Relaxed structures: Fm-3m Ag(111) on Cmce Ba5Sb4(201)

15 cells of Ag(111) on 1 of Ba5Sb4(201), with [10-1] along [010]; the film is strained by +4.7% and +1.9% in the plane and −2.4% along its normal. The learned potential PET-MAD placed the film on the substrate, for up to three pairs of terminations. DFT then relaxed up to 6 Å on each side of the interface, with the rest of the substrate held and the rest of the film rigid, and the same atoms of each slab alone.

The interface (Ag75Ba35Sb28), relaxed in r2SCAN+rVV10:
138
Lattice="9.0642 0 0 -4.5321 12.7378 0 0 0 44.8" pbc="T T F"
Ba 2.633 9.724 6.505
Sb 0.315 12.526 6.617
Sb 3.376 5.767 6.705
Ba 2.077 1.709 7.064
Ba 0.069 5.9 7.357
Ba -1.652 9.95 7.572
Ba 5.981 3.023 7.937
Sb 5.758 6.663 8.03
Sb 4.684 11.755 8.035
Sb -0.021 3.378 9.587
Sb 1.016 8.467 9.592
Ba 1.606 12.134 9.738
Ba 2.968 5.243 10.18
Ba 4.581 9.145 10.4
Ba 1.557 0.425 10.789
Sb 4.517 2.219 10.983
Ba -1.54 6.299 11.211
Sb -0.974 9.924 11.171
Ba 7.524 2.616 12.786
Sb 4.532 6.725 12.936
Sb 3.509 11.718 12.87
Ba 1.54 8.46 13.324
Ba 0 12.454 13.59
Ba 2.992 3.711 13.857
Sb 0 5.446 14.245
Sb 1.024 0.453 14.31
Ba -2.992 9.554 14.394
Ba 6.073 5.872 15.97
Sb 5.556 2.236 16.054
Sb 0 9.981 16.12
Ba 2.992 11.715 16.507
Ba 0 2.972 16.774
Ba 1.54 6.967 17.041
Sb 4.532 8.701 17.428
Sb 3.509 3.708 17.494
Ba 2.992 0.072 17.578
Sb -1.024 5.491 19.238
Ba -1.54 9.127 19.153
Sb 0 0.498 19.303
Ba 6.072 2.232 19.691
Ba 4.532 6.227 19.958
Ba 2.992 10.222 20.224
Sb 0 11.956 20.612
Sb 1.023 6.963 20.677
Ba 1.54 3.327 20.762
Sb 5.527 8.713 22.383
Ba -2.979 12.406 22.361
Sb 4.551 3.77 22.66
Ba -1.536 5.534 22.798
Ba -0.101 9.482 23.069
Ba 6.091 0.717 23.343
Sb 0.025 2.554 23.85
Ba 2.851 6.581 23.813
Sb 3.522 10.247 23.791
Sb -1.073 11.953 25.408
Sb -0.221 6.943 25.711
Ba 2.913 2.91 25.818
Ba -2.972 8.888 26.112
Ba 0.077 0.102 26.281
Ba 6.972 4.093 26.267
Ba 1.593 9.658 26.593
Sb 5.647 0.568 26.805
Sb 4.004 6.2 26.961
Ag -0.66 7.075 28.741
Ag -0.79 12.163 28.93
Ag 2.168 1.96 29.134
Ag 8.316 2.019 29.137
Ag 5.264 2.05 29.115
Ag 3.74 4.443 29.098
Ag 0.733 4.501 29.061
Ag 2.273 7.106 29.075
Ag 5.456 7.116 29.131
Ag 2.328 12.119 29.125
Ag 3.892 9.644 29.164
Ag -2.205 9.669 29.234
Ag 6.833 4.542 29.338
Ag -3.736 12.121 29.276
Ag 0.659 9.605 29.426
Ag 5.288 0.22 31.391
Ag 2.328 0.262 31.439
Ag 3.783 2.788 31.413
Ag 2.284 5.316 31.399
Ag -0.677 5.37 31.427
Ag -2.17 7.831 31.396
Ag 0.807 7.789 31.438
Ag 3.804 7.855 31.419
Ag 8.306 0.256 31.454
Ag 6.781 2.744 31.463
Ag 0.764 2.803 31.458
Ag 5.258 5.345 31.465
Ag 2.331 10.43 31.46
Ag 5.317 10.38 31.511
Ag -0.777 10.514 31.515
Ag 0.778 1.032 33.734
Ag 3.799 1.032 33.734
Ag 6.821 1.032 33.734
Ag -0.733 3.58 33.734
Ag 2.289 3.58 33.734
Ag 5.31 3.58 33.734
Ag 0.778 6.127 33.734
Ag 3.8 6.127 33.734
Ag 6.821 6.127 33.734
Ag -0.733 8.675 33.734
Ag 2.289 8.675 33.734
Ag 5.31 8.675 33.734
Ag -2.243 11.222 33.734
Ag 0.778 11.222 33.734
Ag 3.8 11.222 33.734
Ag 2.289 1.855 36.017
Ag 5.311 1.855 36.017
Ag 8.332 1.855 36.017
Ag 0.779 4.403 36.017
Ag 3.8 4.403 36.017
Ag 6.821 4.403 36.017
Ag -0.732 6.951 36.017
Ag 2.289 6.951 36.017
Ag 5.311 6.951 36.017
Ag -2.243 9.498 36.017
Ag 0.778 9.498 36.017
Ag 3.8 9.498 36.017
Ag -3.754 12.046 36.017
Ag -0.732 12.046 36.017
Ag 2.289 12.046 36.017
Ag 2.288 0.128 38.302
Ag 5.309 0.128 38.302
Ag 8.331 0.128 38.302
Ag 0.777 2.675 38.302
Ag 3.798 2.675 38.302
Ag 6.82 2.675 38.302
Ag -0.734 5.223 38.302
Ag 2.288 5.223 38.302
Ag 5.309 5.223 38.302
Ag -2.244 7.77 38.302
Ag 0.777 7.77 38.302
Ag 3.798 7.77 38.302
Ag -0.734 10.318 38.302
Ag 2.288 10.318 38.302
Ag 5.309 10.318 38.302

The strained slab of Fm-3m Ag(111) alone (Ag75), relaxed in r2SCAN+rVV10:
75
Lattice="9.0642 0 0 -4.5321 12.7378 0 0 0 22.4" pbc="T T F"
Ag 2.282 1.969 6.634
Ag 5.304 1.973 6.634
Ag 8.328 1.972 6.628
Ag 0.773 4.516 6.633
Ag 3.791 4.52 6.632
Ag 6.814 4.517 6.633
Ag -0.74 7.066 6.632
Ag 2.281 7.066 6.631
Ag 5.302 7.065 6.634
Ag -2.25 9.613 6.633
Ag 0.773 9.615 6.634
Ag 3.792 9.612 6.634
Ag -3.761 12.16 6.632
Ag -0.74 12.163 6.632
Ag 2.283 12.165 6.632
Ag 2.284 0.241 8.919
Ag 5.303 0.24 8.92
Ag 8.327 0.243 8.919
Ag 0.775 2.788 8.921
Ag 3.794 2.788 8.92
Ag 6.819 2.79 8.921
Ag -0.734 5.336 8.919
Ag 2.284 5.337 8.92
Ag 5.307 5.334 8.918
Ag -2.248 7.883 8.919
Ag 0.773 7.885 8.918
Ag 3.794 7.884 8.921
Ag -0.738 10.431 8.92
Ag 2.285 10.433 8.919
Ag 5.305 10.432 8.919
Ag 0.773 1.057 11.204
Ag 3.795 1.057 11.204
Ag 6.816 1.057 11.204
Ag -0.737 3.604 11.204
Ag 2.284 3.604 11.204
Ag 5.305 3.604 11.204
Ag 0.773 6.152 11.204
Ag 3.795 6.152 11.204
Ag 6.816 6.152 11.204
Ag -0.737 8.699 11.204
Ag 2.284 8.699 11.204
Ag 5.305 8.699 11.204
Ag -2.248 11.247 11.204
Ag 0.773 11.247 11.204
Ag 3.795 11.247 11.204
Ag 2.284 1.88 13.487
Ag 5.306 1.88 13.487
Ag 8.327 1.88 13.487
Ag 0.774 4.428 13.487
Ag 3.795 4.428 13.487
Ag 6.816 4.428 13.487
Ag -0.737 6.975 13.487
Ag 2.284 6.975 13.487
Ag 5.306 6.975 13.487
Ag -2.248 9.523 13.487
Ag 0.774 9.523 13.487
Ag 3.795 9.523 13.487
Ag -3.759 12.07 13.487
Ag -0.737 12.07 13.487
Ag 2.284 12.07 13.487
Ag 2.283 0.152 15.771
Ag 5.304 0.152 15.771
Ag 8.326 0.152 15.771
Ag 0.772 2.7 15.771
Ag 3.793 2.7 15.771
Ag 6.815 2.7 15.771
Ag -0.739 5.247 15.771
Ag 2.283 5.247 15.771
Ag 5.304 5.247 15.771
Ag -2.249 7.795 15.771
Ag 0.772 7.795 15.771
Ag 3.793 7.795 15.771
Ag -0.739 10.343 15.771
Ag 2.283 10.343 15.771
Ag 5.304 10.343 15.771
